Relaxed structures from a DFT study of the gas-phase protolysis WH2Cp2 + HI → WH2CpI + CpH

They can include metastable forms and fragments. Learned potentials proposed many of the starting structures.

A free molecule (5 C, 7 H, 1 I and 1 W atoms, singlet), relaxed in ωB97X-D3(BJ):
14
pbc="F F F"
W 1.053 0.292 0.408
C -1.297 0.365 0.433
H -1.892 0.853 1.202
C -0.712 1.011 -0.702
H -0.848 2.057 -0.973
C 0.017 0.013 -1.458
H 0.485 0.15 -2.432
C -0.087 -1.225 -0.715
H 0.34 -2.187 -0.996
C -0.918 -0.988 0.425
H -1.172 -1.723 1.187
H 1.064 -0.923 1.575
H 0.436 1.324 1.588
I 3.532 0.982 0.459

The products' complex (10 C, 13 H, 1 I and 1 W atoms, singlet), relaxed in ωB97X-D3(BJ):
25
pbc="F F F"
W -0.302 -0.358 0.122
C 1.387 0.22 -1.195
H 2.425 0.135 -0.882
C 0.489 1.357 -1.058
H 0.842 2.3 -0.638
C -0.499 1.299 -2.213
H -0.103 1.688 -3.175
C -0.621 -0.219 -2.181
H -1.406 -0.781 -2.684
C 0.667 -0.763 -1.938
H 1.033 -1.749 -2.219
C 0.391 1.027 1.824
H 0.615 2.076 1.65
C -0.874 0.502 2.216
H -1.789 1.069 2.372
C -0.724 -0.901 2.376
H -1.515 -1.596 2.642
C 0.622 -1.253 2.078
H 1.042 -2.255 2.124
C 1.319 -0.057 1.743
H 2.378 0.022 1.509
H -1.727 0.521 -0.141
H 0.225 -1.936 -0.223
I -2.425 -2.149 -0.122
H -1.447 1.802 -1.986
